Relaxed structures from a DFT study of an adlayer of CH3O on Si/Ti-terminated C54-TiSi2(131) (axes a < b < c)

They can include metastable forms and reference structures, such as a clean host or a free molecule. Learned potentials proposed many of the starting structures, and made any amorphous part.

A slab (C6H18O6Si48Ti24), relaxed in rev-vdW-DF2 with the first 36 atoms held:
102
Lattice="11.2998 0 0 -0.3276 9.7828 0 0 0 25" pbc="T T F"
Ti 2.534 0.134 6.02
Si -0.004 1.211 6
Si 8.731 2.317 6.04
Ti 6.192 3.394 6.02
Si 3.653 4.472 6
Si 1.088 5.578 6.04
Ti 9.849 6.655 6.02
Si 7.311 7.733 6
Si 4.746 8.839 6.04
Si 6.667 0.95 6.575
Si 4.103 2.057 6.615
Ti 1.564 3.134 6.596
Si 10.325 4.211 6.575
Si 7.76 5.317 6.615
Ti 5.221 6.395 6.596
Si 2.682 7.472 6.575
Si 0.117 8.578 6.615
Ti 8.879 9.656 6.596
Si 4.083 0.167 8.302
Si 1.518 1.274 8.342
Ti 10.279 2.351 8.322
Si 7.74 3.428 8.302
Si 5.175 4.535 8.342
Ti 2.636 5.612 8.322
Si 0.098 6.689 8.302
Si 8.832 7.796 8.342
Ti 6.294 8.873 8.322
Si 8.189 1.013 8.918
Ti 5.651 2.09 8.898
Si 3.112 3.168 8.878
Si 0.547 4.274 8.918
Ti 9.308 5.351 8.898
Si 6.769 6.428 8.878
Si 4.204 7.535 8.918
Ti 1.666 8.612 8.898
Si 10.427 9.69 8.878
Ti 3.065 1.296 10.634
Si 0.532 2.392 10.604
Si 4.165 5.653 10.617
Si 7.834 8.923 10.621
Si 5.583 0.217 10.667
Si 9.245 3.533 10.677
Ti 6.711 4.617 10.689
Si 1.589 6.791 10.697
Ti 10.371 7.863 10.674
Si 7.178 2.105 11.118
Si 4.652 3.206 11.149
Si 10.827 5.4 11.183
Si 8.27 6.541 11.248
Ti 5.758 7.551 11.171
Si 3.248 8.627 11.201
Si 0.667 9.76 11.169
Ti 9.746 1.049 11.278
Ti 2.056 4.333 11.316
Si 4.626 1.238 12.838
Ti 7.091 0.234 12.905
Si 2.008 2.356 12.882
Ti 10.812 3.492 12.905
Ti 3.136 6.748 12.933
Si 0.647 7.846 12.87
Si 9.308 8.941 12.943
Si 8.242 4.707 13.024
Si 5.649 5.799 13.008
Si 8.585 2.366 13.115
Si 3.763 4.101 13.188
Si 0.027 0.926 13.471
Si 0.956 5.437 13.516
Si 7.223 7.597 13.485
Si 4.778 8.534 13.523
Ti 2.209 9.762 13.642
Ti 6.12 3.261 13.653
Ti 9.853 6.561 13.696
O 7.68 1.58 14.441
O 10.778 2.119 14.701
O 2.255 5.845 14.701
O 2.766 0.098 15.436
O 5.934 3.505 15.46
O 9.85 6.811 15.489
H 1.257 2.539 15.727
C 8.001 1.377 15.835
H 8.811 0.638 15.906
C 0.189 2.343 15.928
H 1.405 7.365 15.861
C 2.008 6.451 15.98
H 7.092 1.008 16.328
H 8.305 2.336 16.278
H 5.571 5.371 16.277
H 11.04 3.22 16.419
H 2.981 6.713 16.422
H 4.261 4.167 16.481
C 5.36 4.3 16.459
C 3.442 0.418 16.613
H 0.101 1.456 16.577
H 3.829 1.454 16.572
H 1.476 5.733 16.625
H 10.375 8.437 16.641
C 9.758 7.518 16.685
H 3.974 9.518 16.757
H 8.709 7.809 16.879
H 5.766 4.023 17.449
H 2.77 0.323 17.486
H 10.111 6.901 17.531

A slab (C6H18O6Si48Ti24), relaxed in rev-vdW-DF2 with the first 36 atoms held:
102
Lattice="11.2998 0 0 -0.3276 9.7828 0 0 0 25" pbc="T T F"
Ti 2.534 0.134 6.02
Si -0.004 1.211 6
Si 8.731 2.317 6.04
Ti 6.192 3.394 6.02
Si 3.653 4.472 6
Si 1.088 5.578 6.04
Ti 9.849 6.655 6.02
Si 7.311 7.733 6
Si 4.746 8.839 6.04
Si 6.667 0.95 6.575
Si 4.103 2.057 6.615
Ti 1.564 3.134 6.596
Si 10.325 4.211 6.575
Si 7.76 5.317 6.615
Ti 5.221 6.395 6.596
Si 2.682 7.472 6.575
Si 0.117 8.578 6.615
Ti 8.879 9.656 6.596
Si 4.083 0.167 8.302
Si 1.518 1.274 8.342
Ti 10.279 2.351 8.322
Si 7.74 3.428 8.302
Si 5.175 4.535 8.342
Ti 2.636 5.612 8.322
Si 0.098 6.689 8.302
Si 8.832 7.796 8.342
Ti 6.294 8.873 8.322
Si 8.189 1.013 8.918
Ti 5.651 2.09 8.898
Si 3.112 3.168 8.878
Si 0.547 4.274 8.918
Ti 9.308 5.351 8.898
Si 6.769 6.428 8.878
Si 4.204 7.535 8.918
Ti 1.666 8.612 8.898
Si 10.427 9.69 8.878
Ti 3.065 1.296 10.634
Si 0.532 2.392 10.604
Si 4.165 5.653 10.617
Si 7.834 8.923 10.621
Si 5.583 0.217 10.667
Si 9.245 3.533 10.677
Ti 6.711 4.616 10.689
Si 1.589 6.791 10.697
Ti 10.371 7.863 10.673
Si 7.178 2.104 11.119
Si 4.653 3.206 11.149
Si 10.827 5.4 11.183
Si 8.27 6.541 11.248
Ti 5.758 7.551 11.172
Si 3.248 8.627 11.2
Si 0.668 9.759 11.17
Ti 9.746 1.049 11.278
Ti 2.056 4.333 11.316
Si 4.626 1.238 12.839
Ti 7.091 0.234 12.905
Si 2.009 2.356 12.882
Ti 10.812 3.492 12.905
Ti 3.136 6.748 12.932
Si 0.647 7.846 12.869
Si 9.308 8.941 12.942
Si 8.242 4.707 13.024
Si 5.649 5.799 13.008
Si 8.585 2.366 13.115
Si 3.763 4.101 13.189
Si 0.028 0.926 13.47
Si 0.957 5.436 13.516
Si 7.224 7.597 13.485
Si 4.778 8.535 13.523
Ti 2.209 9.761 13.642
Ti 6.121 3.262 13.653
Ti 9.853 6.561 13.696
O 7.682 1.58 14.441
O 10.778 2.119 14.701
O 2.256 5.845 14.701
O 2.762 0.093 15.436
O 5.936 3.506 15.46
O 9.849 6.809 15.489
H 1.258 2.54 15.726
C 8.003 1.378 15.835
H 8.812 0.638 15.906
C 0.19 2.344 15.927
H 1.402 7.362 15.862
C 2.009 6.45 15.98
H 7.094 1.011 16.329
H 8.309 2.337 16.276
H 5.568 5.371 16.276
H 11.041 3.221 16.418
H 2.982 6.718 16.419
H 4.267 4.159 16.491
C 5.365 4.299 16.461
C 3.431 0.405 16.619
H 0.103 1.457 16.577
H 3.739 1.468 16.625
H 1.482 5.73 16.627
H 10.367 8.434 16.648
C 9.753 7.512 16.687
H 4.013 9.565 16.719
H 8.703 7.8 16.881
H 5.78 4.027 17.449
H 2.781 0.219 17.494
H 10.107 6.893 17.532

A slab (C6H18O6Si48Ti24), relaxed in rev-vdW-DF2 with the first 36 atoms held:
102
Lattice="11.2998 0 0 -0.3276 9.7828 0 0 0 25" pbc="T T F"
Ti 2.534 0.134 6.02
Si -0.004 1.211 6
Si 8.731 2.317 6.04
Ti 6.192 3.394 6.02
Si 3.653 4.472 6
Si 1.088 5.578 6.04
Ti 9.849 6.655 6.02
Si 7.311 7.733 6
Si 4.746 8.839 6.04
Si 6.667 0.95 6.575
Si 4.103 2.057 6.615
Ti 1.564 3.134 6.596
Si 10.325 4.211 6.575
Si 7.76 5.317 6.615
Ti 5.221 6.395 6.596
Si 2.682 7.472 6.575
Si 0.117 8.578 6.615
Ti 8.879 9.656 6.596
Si 4.083 0.167 8.302
Si 1.518 1.274 8.342
Ti 10.279 2.351 8.322
Si 7.74 3.428 8.302
Si 5.175 4.535 8.342
Ti 2.636 5.612 8.322
Si 0.098 6.689 8.302
Si 8.832 7.796 8.342
Ti 6.294 8.873 8.322
Si 8.189 1.013 8.918
Ti 5.651 2.09 8.898
Si 3.112 3.168 8.878
Si 0.547 4.274 8.918
Ti 9.308 5.351 8.898
Si 6.769 6.428 8.878
Si 4.204 7.535 8.918
Ti 1.666 8.612 8.898
Si 10.427 9.69 8.878
Si 0.519 2.411 10.615
Si 4.176 5.672 10.615
Si 7.834 8.933 10.615
Si 5.574 0.253 10.675
Ti 3.048 1.329 10.682
Si 9.231 3.513 10.675
Ti 6.705 4.59 10.682
Si 1.589 6.774 10.675
Ti 10.363 7.851 10.682
Si 7.193 2.112 11.17
Si 4.635 3.24 11.151
Si 10.851 5.373 11.17
Si 8.292 6.501 11.15
Si 3.208 8.634 11.17
Si 0.65 9.762 11.151
Ti 9.725 1.07 11.29
Ti 2.083 4.331 11.29
Ti 5.741 7.592 11.29
Ti 7.109 0.217 12.912
Si 4.638 1.293 12.861
Ti 10.767 3.478 12.912
Si 8.295 4.554 12.861
Ti 3.124 6.739 12.912
Si 0.653 7.815 12.861
Si 1.956 2.468 13.038
Si 5.614 5.729 13.039
Si 9.271 8.99 13.038
Si 0.104 0.828 13.248
Si 3.761 4.089 13.248
Si 7.419 7.349 13.248
Si 8.612 2.12 13.512
Si 0.97 5.381 13.512
Si 4.628 8.642 13.511
Ti 6.196 3.248 13.65
Ti 2.212 9.77 13.65
Ti 9.854 6.509 13.65
O 9.893 2.557 14.697
O 2.252 5.818 14.697
O 5.909 9.078 14.696
O 2.53 0.195 15.453
O 6.184 3.454 15.453
O 9.844 6.718 15.453
H 5.406 0.82 15.864
H 9.051 4.078 15.861
H 1.418 7.343 15.862
C 9.622 3.143 15.98
C 1.982 6.404 15.98
C 5.641 9.662 15.98
H 6.936 0.093 16.459
H 10.589 3.367 16.456
H 2.949 6.62 16.458
C 2.376 0.929 16.629
H 2.962 1.867 16.581
H 9.051 2.429 16.594
C 6.021 4.185 16.63
H 6.604 5.124 16.588
H 1.405 5.692 16.592
C 9.69 7.456 16.627
H 10.269 8.396 16.574
H 5.062 8.951 16.591
H 1.312 1.194 16.782
H 4.955 4.445 16.778
H 8.625 7.715 16.782
H 2.719 0.342 17.5
H 6.361 3.596 17.502
H 10.039 6.874 17.5

A slab (C7H21O7Si48Ti24), relaxed in rev-vdW-DF2 with the first 36 atoms held:
107
Lattice="11.2998 0 0 -0.3276 9.7828 0 0 0 25" pbc="T T F"
Ti 2.534 0.134 6.02
Si -0.004 1.211 6
Si 8.731 2.317 6.04
Ti 6.192 3.394 6.02
Si 3.653 4.472 6
Si 1.088 5.578 6.04
Ti 9.849 6.655 6.02
Si 7.311 7.733 6
Si 4.746 8.839 6.04
Si 6.667 0.95 6.575
Si 4.103 2.057 6.615
Ti 1.564 3.134 6.596
Si 10.325 4.211 6.575
Si 7.76 5.317 6.615
Ti 5.221 6.395 6.596
Si 2.682 7.472 6.575
Si 0.117 8.578 6.615
Ti 8.879 9.656 6.596
Si 4.083 0.167 8.302
Si 1.518 1.274 8.342
Ti 10.279 2.351 8.322
Si 7.74 3.428 8.302
Si 5.175 4.535 8.342
Ti 2.636 5.612 8.322
Si 0.098 6.689 8.302
Si 8.832 7.796 8.342
Ti 6.294 8.873 8.322
Si 8.189 1.013 8.918
Ti 5.651 2.09 8.898
Si 3.112 3.168 8.878
Si 0.547 4.274 8.918
Ti 9.308 5.351 8.898
Si 6.769 6.428 8.878
Si 4.204 7.535 8.918
Ti 1.666 8.612 8.898
Si 10.427 9.69 8.878
Ti 3.062 1.3 10.622
Si 0.53 2.386 10.604
Si 4.174 5.667 10.611
Si 7.839 8.906 10.632
Si 5.568 0.22 10.661
Si 9.261 3.519 10.664
Ti 6.726 4.609 10.675
Si 1.597 6.788 10.697
Ti 10.371 7.858 10.69
Si 7.176 2.103 11.117
Si 4.655 3.214 11.114
Si 10.842 5.386 11.18
Si 8.296 6.502 11.228
Ti 5.756 7.559 11.236
Si 3.242 8.638 11.199
Si 0.666 9.758 11.181
Ti 9.742 1.041 11.295
Ti 2.069 4.325 11.287
Si 4.598 1.273 12.828
Ti 7.078 0.263 12.858
Si 2.002 2.365 12.884
Ti 10.823 3.486 12.905
Ti 3.176 6.75 12.936
Si 0.676 7.842 12.864
Si 5.725 5.735 12.951
Si 9.272 8.914 12.976
Si 8.572 2.394 13.114
Si 8.218 4.756 13.087
Si 3.762 4.09 13.158
Si 0.007 0.904 13.473
Si 1.003 5.409 13.489
Si 4.692 8.655 13.487
Ti 6.098 3.249 13.67
Ti 9.934 6.534 13.684
Si 7.257 7.605 13.669
Ti 2.189 9.769 13.666
O 7.672 1.585 14.426
O 10.765 2.11 14.695
O 2.319 5.793 14.674
O 7.12 7.708 15.357
O 2.652 0.019 15.474
O 5.745 3.276 15.47
O 10.04 6.818 15.472
H 1.237 2.496 15.743
C 7.979 1.346 15.818
H 8.805 0.623 15.875
C 0.162 2.329 15.93
H 1.534 7.305 15.88
H 7.109 5.697 15.951
C 2.078 6.353 15.974
H 3.804 3.282 16.178
H 5.569 6.589 16.175
C 6.67 6.674 16.219
H 7.077 0.93 16.285
H 8.253 2.297 16.296
H 11.027 3.221 16.405
H 3.054 6.536 16.448
H 10.833 8.466 16.425
C 4.838 3.509 16.504
H 0.042 1.451 16.586
H 1.491 5.641 16.575
C 10.108 7.645 16.593
H 3.93 9.519 16.73
C 3.193 0.044 16.755
H 4.87 4.566 16.828
H 9.117 8.091 16.792
H 3.135 1.06 17.186
H 6.965 6.933 17.249
H 5.079 2.874 17.377
H 2.318 9.137 17.424
H 10.426 7.069 17.482

A slab (C7H21O7Si48Ti24), relaxed in rev-vdW-DF2 with the first 36 atoms held:
107
Lattice="11.2998 0 0 -0.3276 9.7828 0 0 0 25" pbc="T T F"
Ti 2.534 0.134 6.02
Si -0.004 1.211 6
Si 8.731 2.317 6.04
Ti 6.192 3.394 6.02
Si 3.653 4.472 6
Si 1.088 5.578 6.04
Ti 9.849 6.655 6.02
Si 7.311 7.733 6
Si 4.746 8.839 6.04
Si 6.667 0.95 6.575
Si 4.103 2.057 6.615
Ti 1.564 3.134 6.596
Si 10.325 4.211 6.575
Si 7.76 5.317 6.615
Ti 5.221 6.395 6.596
Si 2.682 7.472 6.575
Si 0.117 8.578 6.615
Ti 8.879 9.656 6.596
Si 4.083 0.167 8.302
Si 1.518 1.274 8.342
Ti 10.279 2.351 8.322
Si 7.74 3.428 8.302
Si 5.175 4.535 8.342
Ti 2.636 5.612 8.322
Si 0.098 6.689 8.302
Si 8.832 7.796 8.342
Ti 6.294 8.873 8.322
Si 8.189 1.013 8.918
Ti 5.651 2.09 8.898
Si 3.112 3.168 8.878
Si 0.547 4.274 8.918
Ti 9.308 5.351 8.898
Si 6.769 6.428 8.878
Si 4.204 7.535 8.918
Ti 1.666 8.612 8.898
Si 10.427 9.69 8.878
Ti 3.062 1.3 10.622
Si 0.53 2.386 10.603
Si 4.173 5.667 10.611
Si 7.839 8.906 10.632
Si 5.568 0.22 10.661
Si 9.261 3.519 10.664
Ti 6.726 4.609 10.676
Si 1.597 6.788 10.697
Ti 10.371 7.858 10.69
Si 7.177 2.103 11.117
Si 4.655 3.213 11.114
Si 10.841 5.386 11.18
Si 8.296 6.503 11.228
Ti 5.755 7.559 11.235
Si 3.242 8.638 11.199
Si 0.666 9.758 11.181
Ti 9.743 1.041 11.295
Ti 2.069 4.325 11.287
Si 4.598 1.272 12.827
Ti 7.078 0.263 12.858
Si 2.003 2.365 12.884
Ti 10.823 3.485 12.905
Ti 3.176 6.75 12.936
Si 0.676 7.842 12.864
Si 5.725 5.736 12.952
Si 9.272 8.913 12.976
Si 8.572 2.393 13.114
Si 8.219 4.755 13.087
Si 3.763 4.09 13.156
Si 0.008 0.904 13.473
Si 1.004 5.408 13.489
Si 4.694 8.654 13.488
Ti 6.098 3.249 13.668
Ti 9.935 6.534 13.684
Si 7.256 7.607 13.672
Ti 2.19 9.768 13.666
O 7.672 1.586 14.426
O 10.766 2.11 14.695
O 2.319 5.792 14.674
O 7.125 7.706 15.361
O 2.655 0.016 15.474
O 5.742 3.275 15.468
O 10.041 6.818 15.472
H 1.238 2.494 15.743
C 7.978 1.348 15.819
H 8.802 0.622 15.877
C 0.162 2.329 15.93
H 7.095 5.689 15.936
H 1.534 7.303 15.881
C 2.077 6.351 15.974
H 3.8 3.259 16.173
H 5.577 6.605 16.205
C 6.68 6.671 16.224
H 7.075 0.935 16.286
H 8.255 2.299 16.295
H 11.028 3.222 16.405
H 3.053 6.532 16.45
H 10.839 8.465 16.422
C 4.829 3.513 16.495
H 0.041 1.451 16.587
H 1.488 5.638 16.574
C 10.112 7.647 16.592
H 3.931 9.483 16.724
C 3.202 0.032 16.753
H 4.839 4.577 16.797
H 9.123 8.096 16.789
H 3.168 1.049 17.183
H 7.004 6.915 17.249
H 5.08 2.901 17.382
H 2.315 9.137 17.425
H 10.429 7.071 17.482

A slab (C7H21O7Si48Ti24), relaxed in rev-vdW-DF2 with the first 36 atoms held:
107
Lattice="11.2998 0 0 -0.3276 9.7828 0 0 0 25" pbc="T T F"
Ti 2.534 0.134 6.02
Si -0.004 1.211 6
Si 8.731 2.317 6.04
Ti 6.192 3.394 6.02
Si 3.653 4.472 6
Si 1.088 5.578 6.04
Ti 9.849 6.655 6.02
Si 7.311 7.733 6
Si 4.746 8.839 6.04
Si 6.667 0.95 6.575
Si 4.103 2.057 6.615
Ti 1.564 3.134 6.596
Si 10.325 4.211 6.575
Si 7.76 5.317 6.615
Ti 5.221 6.395 6.596
Si 2.682 7.472 6.575
Si 0.117 8.578 6.615
Ti 8.879 9.656 6.596
Si 4.083 0.167 8.302
Si 1.518 1.274 8.342
Ti 10.279 2.351 8.322
Si 7.74 3.428 8.302
Si 5.175 4.535 8.342
Ti 2.636 5.612 8.322
Si 0.098 6.689 8.302
Si 8.832 7.796 8.342
Ti 6.294 8.873 8.322
Si 8.189 1.013 8.918
Ti 5.651 2.09 8.898
Si 3.112 3.168 8.878
Si 0.547 4.274 8.918
Ti 9.308 5.351 8.898
Si 6.769 6.428 8.878
Si 4.204 7.535 8.918
Ti 1.666 8.612 8.898
Si 10.427 9.69 8.878
Ti 3.062 1.3 10.623
Si 0.53 2.386 10.604
Si 4.174 5.667 10.611
Si 7.839 8.906 10.632
Si 5.568 0.22 10.661
Si 9.262 3.519 10.664
Ti 6.726 4.609 10.675
Si 1.597 6.788 10.697
Ti 10.371 7.858 10.69
Si 7.176 2.103 11.117
Si 4.655 3.214 11.115
Si 10.842 5.386 11.18
Si 8.296 6.502 11.228
Ti 5.756 7.559 11.236
Si 3.242 8.638 11.199
Si 0.666 9.758 11.181
Ti 9.743 1.041 11.295
Ti 2.069 4.325 11.288
Si 4.599 1.272 12.828
Ti 7.079 0.262 12.857
Si 2.003 2.365 12.885
Ti 10.823 3.485 12.905
Ti 3.176 6.75 12.936
Si 0.676 7.841 12.864
Si 5.725 5.735 12.951
Si 9.272 8.913 12.976
Si 8.572 2.393 13.114
Si 8.218 4.755 13.087
Si 3.762 4.09 13.158
Si 0.007 0.904 13.473
Si 1.003 5.409 13.489
Si 4.693 8.654 13.487
Ti 6.098 3.249 13.67
Ti 9.934 6.534 13.684
Si 7.256 7.607 13.671
Ti 2.189 9.768 13.666
O 7.673 1.584 14.426
O 10.765 2.109 14.695
O 2.32 5.793 14.674
O 7.119 7.705 15.359
O 2.654 0.019 15.474
O 5.747 3.276 15.47
O 10.038 6.814 15.473
H 1.237 2.496 15.743
C 7.981 1.344 15.818
H 8.806 0.621 15.874
C 0.162 2.327 15.93
H 7.127 5.692 15.948
H 1.539 7.305 15.883
C 2.081 6.352 15.975
H 3.804 3.312 16.176
H 5.58 6.57 16.177
C 6.68 6.665 16.22
H 7.079 0.927 16.285
H 8.255 2.295 16.296
H 11.026 3.218 16.407
H 3.057 6.53 16.449
H 10.834 8.459 16.429
C 4.843 3.502 16.509
H 0.044 1.448 16.585
H 1.49 5.64 16.575
C 10.108 7.639 16.596
H 3.937 9.54 16.728
C 3.196 0.05 16.754
H 9.118 8.088 16.794
H 4.903 4.548 16.864
H 3.123 1.065 17.187
H 6.975 6.924 17.25
H 5.066 2.836 17.363
H 2.331 9.134 17.423
H 10.423 7.061 17.484

A slab (C7H21O7Si48Ti24), relaxed in rev-vdW-DF2 with the first 36 atoms held:
107
Lattice="11.2998 0 0 -0.3276 9.7828 0 0 0 25" pbc="T T F"
Ti 2.534 0.134 6.02
Si -0.004 1.211 6
Si 8.731 2.317 6.04
Ti 6.192 3.394 6.02
Si 3.653 4.472 6
Si 1.088 5.578 6.04
Ti 9.849 6.655 6.02
Si 7.311 7.733 6
Si 4.746 8.839 6.04
Si 6.667 0.95 6.575
Si 4.103 2.057 6.615
Ti 1.564 3.134 6.596
Si 10.325 4.211 6.575
Si 7.76 5.317 6.615
Ti 5.221 6.395 6.596
Si 2.682 7.472 6.575
Si 0.117 8.578 6.615
Ti 8.879 9.656 6.596
Si 4.083 0.167 8.302
Si 1.518 1.274 8.342
Ti 10.279 2.351 8.322
Si 7.74 3.428 8.302
Si 5.175 4.535 8.342
Ti 2.636 5.612 8.322
Si 0.098 6.689 8.302
Si 8.832 7.796 8.342
Ti 6.294 8.873 8.322
Si 8.189 1.013 8.918
Ti 5.651 2.09 8.898
Si 3.112 3.168 8.878
Si 0.547 4.274 8.918
Ti 9.308 5.351 8.898
Si 6.769 6.428 8.878
Si 4.204 7.535 8.918
Ti 1.666 8.612 8.898
Si 10.427 9.69 8.878
Ti 3.062 1.3 10.622
Si 0.529 2.386 10.603
Si 4.174 5.666 10.611
Si 7.839 8.905 10.63
Si 5.567 0.22 10.661
Si 9.262 3.519 10.664
Ti 6.726 4.608 10.673
Si 1.597 6.788 10.697
Ti 10.37 7.858 10.69
Si 7.176 2.102 11.117
Si 4.654 3.215 11.114
Si 10.842 5.386 11.18
Si 8.296 6.501 11.226
Ti 5.756 7.559 11.239
Si 3.242 8.638 11.199
Si 0.666 9.758 11.181
Ti 9.742 1.041 11.294
Ti 2.069 4.325 11.288
Si 4.597 1.274 12.829
Ti 7.078 0.262 12.857
Si 2.001 2.364 12.884
Ti 10.822 3.485 12.904
Si 5.723 5.731 12.947
Ti 3.174 6.748 12.935
Si 0.675 7.841 12.864
Si 9.272 8.914 12.977
Si 8.571 2.393 13.112
Si 8.217 4.755 13.087
Si 3.761 4.087 13.159
Si 0.006 0.903 13.472
Si 1.002 5.408 13.491
Si 4.686 8.656 13.485
Ti 6.098 3.249 13.672
Ti 9.932 6.533 13.683
Si 7.26 7.601 13.663
Ti 2.187 9.768 13.666
O 7.671 1.584 14.424
O 10.764 2.109 14.694
O 2.318 5.795 14.675
O 7.106 7.708 15.35
O 2.64 0.021 15.473
O 5.751 3.281 15.472
O 10.032 6.816 15.472
H 1.234 2.499 15.744
C 7.98 1.341 15.816
H 8.806 0.618 15.87
C 0.158 2.33 15.93
H 1.537 7.312 15.878
H 7.155 5.707 15.974
C 2.078 6.359 15.975
H 5.568 6.531 16.114
H 3.812 3.457 16.171
C 6.661 6.668 16.207
H 7.078 0.922 16.282
H 8.252 2.291 16.296
H 11.021 3.221 16.405
H 3.054 6.538 16.449
H 10.816 8.466 16.428
C 4.861 3.506 16.523
H 0.039 1.451 16.586
H 1.486 5.65 16.576
C 10.097 7.64 16.595
C 3.132 0.071 16.773
H 9.103 8.08 16.796
H 3.872 9.56 16.793
H 5.027 4.502 16.971
H 3.045 1.093 17.187
H 6.897 6.955 17.244
H 5.001 2.747 17.314
H 2.241 9.166 17.431
H 10.419 7.064 17.482

A slab (C9H27O9Si48Ti24), relaxed in rev-vdW-DF2 with the first 36 atoms held:
117
Lattice="11.2998 0 0 -0.3276 9.7828 0 0 0 25" pbc="T T F"
Ti 2.534 0.134 6.02
Si -0.004 1.211 6
Si 8.731 2.317 6.04
Ti 6.192 3.394 6.02
Si 3.653 4.472 6
Si 1.088 5.578 6.04
Ti 9.849 6.655 6.02
Si 7.311 7.733 6
Si 4.746 8.839 6.04
Si 6.667 0.95 6.575
Si 4.103 2.057 6.615
Ti 1.564 3.134 6.596
Si 10.325 4.211 6.575
Si 7.76 5.317 6.615
Ti 5.221 6.395 6.596
Si 2.682 7.472 6.575
Si 0.117 8.578 6.615
Ti 8.879 9.656 6.596
Si 4.083 0.167 8.302
Si 1.518 1.274 8.342
Ti 10.279 2.351 8.322
Si 7.74 3.428 8.302
Si 5.175 4.535 8.342
Ti 2.636 5.612 8.322
Si 0.098 6.689 8.302
Si 8.832 7.796 8.342
Ti 6.294 8.873 8.322
Si 8.189 1.013 8.918
Ti 5.651 2.09 8.898
Si 3.112 3.168 8.878
Si 0.547 4.274 8.918
Ti 9.308 5.351 8.898
Si 6.769 6.428 8.878
Si 4.204 7.535 8.918
Ti 1.666 8.612 8.898
Si 10.427 9.69 8.878
Si 5.638 0.238 10.632
Si 0.522 2.399 10.597
Si 4.183 5.648 10.606
Si 1.582 6.73 10.649
Si 7.837 8.943 10.615
Ti 3.069 1.318 10.67
Si 9.198 3.49 10.679
Ti 6.708 4.606 10.686
Ti 10.379 7.846 10.662
Si 3.131 8.581 11.025
Si 10.808 5.328 11.063
Si 8.293 6.525 11.131
Si 0.641 9.779 11.144
Si 7.144 2.123 11.205
Si 4.636 3.243 11.168
Ti 5.759 7.559 11.236
Ti 9.745 1.051 11.303
Ti 2.102 4.304 11.313
Si 9.28 8.875 12.835
Si 1.929 2.346 12.854
Si 8.254 4.729 12.905
Si 5.622 5.701 12.931
Si 4.529 9.055 12.9
Ti 7.165 0.241 13.024
Si 4.477 1.641 13.023
Si 0.891 5.765 13.032
Si 0.501 8.137 12.97
Ti 10.832 3.618 13.088
Ti 3.15 6.905 13.052
Si 8.659 2.376 13.19
Si 7.314 7.459 13.434
Si 11.26 0.907 13.546
Si 3.629 4.216 13.51
Ti 6.215 3.337 13.628
Ti 2.565 0.053 13.674
Ti 9.819 6.57 13.677
O 7.763 1.632 14.528
O 6.879 8.603 14.73
O 10.982 3.655 14.896
O 3.04 6.901 14.867
O 3.227 4.266 15.143
O 10.941 0.969 15.21
O 6.214 3.741 15.423
H 5.121 7.668 15.415
O 2.62 0.034 15.491
O 9.714 6.538 15.488
H 2.233 2.545 15.721
C 5.882 8.39 15.747
H 9.517 9.069 15.753
H -0.021 8.905 15.928
C 8.003 1.545 15.954
H 4.008 2.518 15.971
C 3.106 3.153 16.001
H 5.39 9.35 15.965
C 10.436 9.609 16.026
H 8.207 0.499 16.204
H 8.863 2.171 16.213
H 6.813 5.563 16.164
C 2.517 6.859 16.151
H 1.52 7.335 16.175
C 11.057 3.817 16.268
C 6.118 4.736 16.398
H 5.092 5.145 16.442
H 7.099 1.907 16.46
H 0.381 4.696 16.517
H 2.422 5.811 16.479
H 0.195 2.916 16.733
H 10.05 3.977 16.694
H 6.379 8.013 16.657
C 9.421 6.687 16.839
C 2.612 0.262 16.864
H 3.182 7.393 16.855
H 2.969 3.529 17.031
H 8.704 7.513 17.002
H 10.692 0.165 17.074
H 1.903 1.066 17.13
H 3.619 0.555 17.218
H 8.973 5.765 17.249
H 6.384 4.327 17.393
H 10.339 6.91 17.416
H 1.98 9.139 17.414
